Relaxed point defects in Ti4TaC4 (I4/m)

Each is one defect in a periodic cell, named by the atoms that it adds and removes. Nearby atoms may have rearranged, and its site needn't be the most stable one. Unless it was free, the lattice is the bulk crystal's, which may come from another functional.

One interstitial Ni atom (C32NiTa8Ti32), relaxed in r2SCAN with the lattice free:
73
Lattice="-6.9272 6.9439 -0.0479 6.9485 6.9652 0.0121 6.9004 0.033 -8.5918" pbc="T T T"
C 6.229 2.075 -8.569
Ti 8.205 2.702 -8.564
Ti 5.662 4.241 -8.577
C 7.617 4.879 -8.576
Ti 2.699 5.663 -8.596
Ti 9.641 5.682 -8.563
C 4.882 6.231 -8.581
Ta 6.95 6.942 -8.593
Ta 0.002 6.952 -8.618
C 2.066 7.621 -8.599
C 9.011 7.651 -8.57
Ti 4.261 8.192 -8.567
Ti 11.177 8.244 -8.554
C 6.28 9.011 -8.572
Ti 8.229 9.657 -8.577
Ti 5.705 11.22 -8.56
C 7.661 11.844 -8.568
C 11.821 6.293 -8.547
Ta 3.478 10.434 -6.575
C 2.791 5.555 -6.46
Ti 2.181 7.746 -6.464
C 1.406 9.746 -6.468
C 4.143 1.4 -6.407
Ti 6.161 2.189 -6.413
Ta 3.469 3.462 -6.363
C 5.527 4.156 -6.412
Ti 0.781 4.75 -6.438
Ti 7.703 4.762 -6.414
C 9.729 5.553 -6.415
Ti 4.763 6.172 -6.441
Ti 9.13 7.706 -6.422
C 4.154 8.362 -6.443
Ti 6.159 9.134 -6.443
C 8.339 9.73 -6.439
C 5.549 11.114 -6.433
Ti 4.772 13.138 -6.439
Ti 2.725 5.827 -4.35
Ti 1.177 2.565 -4.349
C 0.7 4.868 -4.293
C 7.625 4.869 -4.251
C -2.055 6.246 -4.299
C 4.864 6.278 -4.276
Ta 0.011 6.949 -4.303
Ta 6.924 6.906 -4.27
C 9.001 7.6 -4.255
C 2.057 7.707 -4.298
Ti 4.24 8.263 -4.29
C -0.678 9.02 -4.29
C 6.204 8.983 -4.284
Ti 1.293 9.673 -4.308
Ti 5.682 11.202 -4.281
Ti 2.724 12.593 -4.302
Ti 4.243 1.285 -4.239
Ti 5.64 4.217 -4.236
Ni 2.986 3.71 -3.778
C 1.478 2.761 -2.152
Ti 0.848 4.707 -2.155
C 2.827 12.478 -2.152
Ti 2.215 0.741 -2.106
C -1.373 4.126 -2.144
C 5.596 4.133 -2.06
C 2.842 5.49 -2.147
Ti -2.152 6.145 -2.145
Ti 4.779 6.157 -2.115
Ti 2.217 7.722 -2.128
C -2.728 8.302 -2.113
C 4.183 8.35 -2.12
Ti -0.696 9.099 -2.129
Ti 6.187 9.123 -2.117
C 1.441 9.724 -2.144
Ta 3.502 10.414 -2.121
Ti 0.806 11.689 -2.141
Ta 3.611 3.393 -1.608
